Relaxed structures from a DFT study of CCHCHCH(O)CC adsorbed on Mo(321)

They can include metastable forms and reference structures, such as a clean host or a free molecule. Learned potentials proposed many of the starting structures, and made any amorphous part.

A slab (C6H3Mo66O), relaxed in rev-vdW-DF2 with the first 30 atoms held:
76
Lattice="9.9571 0 0 -1.9914 11.1768 0 0 0 25" pbc="T T F"
Mo 0 0 6
Mo 7.966 1.863 6
Mo 5.974 3.726 6
Mo 3.983 5.588 6
Mo 1.991 7.451 6
Mo 0 9.314 6
Mo 2.987 0.532 6.841
Mo 0.996 2.395 6.841
Mo 8.961 4.258 6.841
Mo 6.97 6.121 6.841
Mo 4.978 7.983 6.841
Mo 2.987 9.846 6.841
Mo 5.974 1.065 7.683
Mo 3.983 2.927 7.683
Mo 1.991 4.79 7.683
Mo 0 6.653 7.683
Mo 7.966 8.516 7.683
Mo 5.974 10.379 7.683
Mo 8.961 1.597 8.525
Mo 6.97 3.46 8.525
Mo 4.978 5.322 8.525
Mo 2.987 7.185 8.525
Mo 0.996 9.048 8.525
Mo -0.996 10.911 8.525
Mo 3.983 0.266 9.366
Mo 1.991 2.129 9.366
Mo 0 3.992 9.366
Mo 7.966 5.854 9.366
Mo 5.974 7.717 9.366
Mo 3.983 9.58 9.366
Mo 6.974 0.802 10.211
Mo 4.989 2.67 10.196
Mo 3.006 4.516 10.22
Mo 1.017 6.38 10.22
Mo -0.979 8.246 10.224
Mo 6.98 10.098 10.154
Mo 0.061 1.322 11.063
Mo 8.002 3.163 11.076
Mo 6.011 5.024 11.084
Mo 4.017 6.894 11.074
Mo 2.033 8.775 11.08
Mo 0.038 10.637 11.08
Mo 5.023 0.016 11.87
Mo 3.052 1.837 11.911
Mo 1.045 3.695 11.899
Mo -0.962 5.54 11.92
Mo 6.99 7.43 11.908
Mo 4.989 9.303 11.919
Mo 8.023 0.473 12.64
Mo 7.966 9.865 12.688
Mo 5.979 2.388 12.843
Mo 4.009 4.241 12.783
Mo 2.023 6.111 12.781
Mo 0.048 7.923 12.781
Mo 8.888 2.902 13.524
Mo 6.917 4.862 13.518
Mo 4.979 6.662 13.512
Mo 2.966 8.512 13.478
Mo 0.939 10.343 13.579
Mo 0.933 1.131 13.71
Mo 3.9 1.542 14.248
Mo 1.952 3.446 14.216
Mo -0.068 5.274 14.231
Mo 7.983 7.283 14.245
Mo 5.857 9.104 14.299
Mo 4.022 11.014 14.339
C 7.365 1.61 14.39
C -0.713 9.239 14.399
C 7.938 9.388 14.948
O 0.242 0.536 15.427
C 7.322 0.991 15.696
C 7.513 10.587 15.825
C 5.907 10.823 15.921
H 6.873 1.522 16.545
H 7.788 10.35 16.874
H 5.581 10.432 16.897

A slab (C6H3Mo66O), relaxed in rev-vdW-DF2 with the first 30 atoms held:
76
Lattice="9.9571 0 0 -1.9914 11.1768 0 0 0 25" pbc="T T F"
Mo 0 0 6
Mo 7.966 1.863 6
Mo 5.974 3.726 6
Mo 3.983 5.588 6
Mo 1.991 7.451 6
Mo 0 9.314 6
Mo 2.987 0.532 6.841
Mo 0.996 2.395 6.841
Mo 8.961 4.258 6.841
Mo 6.97 6.121 6.841
Mo 4.978 7.983 6.841
Mo 2.987 9.846 6.841
Mo 5.974 1.065 7.683
Mo 3.983 2.927 7.683
Mo 1.991 4.79 7.683
Mo 0 6.653 7.683
Mo 7.966 8.516 7.683
Mo 5.974 10.379 7.683
Mo 8.961 1.597 8.525
Mo 6.97 3.46 8.525
Mo 4.978 5.322 8.525
Mo 2.987 7.185 8.525
Mo 0.996 9.048 8.525
Mo -0.996 10.911 8.525
Mo 3.983 0.266 9.366
Mo 1.991 2.129 9.366
Mo 0 3.992 9.366
Mo 7.966 5.854 9.366
Mo 5.974 7.717 9.366
Mo 3.983 9.58 9.366
Mo 6.979 0.783 10.155
Mo 4.986 2.67 10.208
Mo 3.006 4.532 10.206
Mo 1.014 6.38 10.216
Mo -0.979 8.242 10.211
Mo 6.983 10.106 10.232
Mo 0.05 1.31 11.076
Mo 8.014 3.186 11.086
Mo 6.023 5.025 11.072
Mo 4.023 6.89 11.082
Mo 2.031 8.754 11.07
Mo 0.035 10.637 11.073
Mo 3.024 1.869 11.9
Mo 1.054 3.707 11.918
Mo -0.939 5.597 11.896
Mo 6.997 7.392 11.939
Mo 4.989 9.296 11.921
Mo 2.992 11.145 11.865
Mo 6.003 2.333 12.644
Mo 7.928 0.539 12.711
Mo 4.038 4.305 12.841
Mo 2.024 6.123 12.773
Mo 0.041 8.003 12.77
Mo 8.037 9.811 12.78
Mo 4.925 6.707 13.511
Mo 2.989 8.521 13.512
Mo 1.005 10.381 13.483
Mo 0.903 1.038 13.589
Mo 8.972 2.991 13.562
Mo 6.967 4.716 13.692
Mo 3.969 1.627 14.185
Mo 1.891 3.513 14.236
Mo -0.01 5.388 14.239
Mo 7.941 7.127 14.236
Mo 5.997 9.15 14.244
Mo 3.923 10.995 14.347
C 5.271 3.403 14.401
C 7.176 10.938 14.434
C 8.861 1.129 14.688
C 6.144 3.7 15.506
C 7.518 3.172 15.567
O 6.769 0.764 15.803
C 7.877 1.628 15.761
H 8.084 3.726 16.33
H 5.797 4.341 16.327
H 8.374 1.587 16.753

A slab (C6H3Mo66O), relaxed in rev-vdW-DF2 with the first 30 atoms held:
76
Lattice="9.9571 0 0 -1.9914 11.1768 0 0 0 25" pbc="T T F"
Mo 0 0 6
Mo 7.966 1.863 6
Mo 5.974 3.726 6
Mo 3.983 5.588 6
Mo 1.991 7.451 6
Mo 0 9.314 6
Mo 2.987 0.532 6.841
Mo 0.996 2.395 6.841
Mo 8.961 4.258 6.841
Mo 6.97 6.121 6.841
Mo 4.978 7.983 6.841
Mo 2.987 9.846 6.841
Mo 5.974 1.065 7.683
Mo 3.983 2.927 7.683
Mo 1.991 4.79 7.683
Mo 0 6.653 7.683
Mo 7.966 8.516 7.683
Mo 5.974 10.379 7.683
Mo 8.961 1.597 8.525
Mo 6.97 3.46 8.525
Mo 4.978 5.322 8.525
Mo 2.987 7.185 8.525
Mo 0.996 9.048 8.525
Mo -0.996 10.911 8.525
Mo 3.983 0.266 9.366
Mo 1.991 2.129 9.366
Mo 0 3.992 9.366
Mo 7.966 5.854 9.366
Mo 5.974 7.717 9.366
Mo 3.983 9.58 9.366
Mo -0.991 8.232 10.146
Mo 6.985 0.809 10.2
Mo 4.996 2.649 10.222
Mo 3.011 4.514 10.211
Mo 1.01 6.374 10.23
Mo 6.971 10.132 10.203
Mo 0.045 1.308 11.064
Mo 8.004 3.164 11.087
Mo 6.018 5.027 11.071
Mo 4.022 6.912 11.062
Mo 2.038 8.763 11.071
Mo 0.049 10.633 11.075
Mo 6.965 7.442 11.848
Mo 3.034 1.854 11.912
Mo 1.021 3.667 11.937
Mo -0.979 5.577 11.943
Mo 5.004 9.34 11.902
Mo 3.025 11.158 11.933
Mo 7.98 9.769 12.604
Mo -0.013 7.983 12.682
Mo 6.007 2.402 12.779
Mo 4.021 4.259 12.772
Mo 2.076 6.041 12.774
Mo 7.993 0.577 12.862
Mo 8.92 3.014 13.521
Mo 6.978 4.79 13.501
Mo 5.016 6.688 13.464
Mo 0.962 0.965 13.615
Mo 2.947 8.503 13.575
Mo 0.968 10.399 13.602
Mo 3.952 1.614 14.249
Mo 1.945 3.387 14.226
Mo 0.057 5.515 14.337
C 1.328 7.273 14.307
Mo 7.849 7.317 14.303
Mo 6 9.123 14.281
Mo 3.864 10.928 14.262
C 7.235 10.966 14.379
C 0.719 8.516 14.729
C -1.719 10.56 15.344
C 8.297 9.074 15.704
O -0.738 6.88 15.779
C -0.301 8.309 15.851
H 0.486 0.065 16.189
H 7.793 8.945 16.683
H 0.154 8.455 16.851

A slab (C6H3Mo66O), relaxed in rev-vdW-DF2 with the first 30 atoms held:
76
Lattice="9.9571 0 0 -1.9914 11.1768 0 0 0 25" pbc="T T F"
Mo 0 0 6
Mo 7.966 1.863 6
Mo 5.974 3.726 6
Mo 3.983 5.588 6
Mo 1.991 7.451 6
Mo 0 9.314 6
Mo 2.987 0.532 6.841
Mo 0.996 2.395 6.841
Mo 8.961 4.258 6.841
Mo 6.97 6.121 6.841
Mo 4.978 7.983 6.841
Mo 2.987 9.846 6.841
Mo 5.974 1.065 7.683
Mo 3.983 2.927 7.683
Mo 1.991 4.79 7.683
Mo 0 6.653 7.683
Mo 7.966 8.516 7.683
Mo 5.974 10.379 7.683
Mo 8.961 1.597 8.525
Mo 6.97 3.46 8.525
Mo 4.978 5.322 8.525
Mo 2.987 7.185 8.525
Mo 0.996 9.048 8.525
Mo -0.996 10.911 8.525
Mo 3.983 0.266 9.366
Mo 1.991 2.129 9.366
Mo 0 3.992 9.366
Mo 7.966 5.854 9.366
Mo 5.974 7.717 9.366
Mo 3.983 9.58 9.366
Mo 6.981 0.791 10.174
Mo 4.999 2.665 10.223
Mo 3.009 4.525 10.208
Mo 1.013 6.388 10.214
Mo -0.974 8.234 10.22
Mo 6.983 10.116 10.226
Mo 6.013 5.036 11.046
Mo 0.039 1.314 11.082
Mo 8.005 3.166 11.08
Mo 4.02 6.894 11.077
Mo 2.033 8.763 11.07
Mo 0.04 10.623 11.066
Mo 3.017 1.852 11.875
Mo 1.06 3.707 11.895
Mo -0.977 5.578 11.922
Mo 6.97 7.429 11.91
Mo 4.988 9.308 11.926
Mo 3.009 11.164 11.871
Mo 7.931 0.526 12.736
Mo 5.965 2.386 12.7
Mo 2.053 6.134 12.736
Mo 4.014 4.273 12.768
Mo 0.035 7.937 12.801
Mo 8.049 9.79 12.765
Mo 6.958 4.811 13.532
Mo 4.943 6.656 13.483
Mo 2.999 8.549 13.511
Mo 1.017 10.374 13.472
Mo 0.911 1.021 13.563
Mo 8.96 2.947 13.606
Mo 3.899 1.567 14.172
Mo 1.992 3.471 14.208
Mo -0.016 5.28 14.226
Mo 6.044 9.124 14.264
Mo 7.856 7.213 14.359
C 7.218 10.893 14.434
Mo 3.927 11.065 14.368
C 8.948 1.073 14.725
C 7.612 3.063 15.423
C 8.156 5.477 15.374
H 6.525 3.253 15.526
O 6.858 0.74 15.841
C 7.98 1.598 15.8
C 8.47 4.177 15.877
H 8.469 1.596 16.799
H 9.124 4.026 16.752
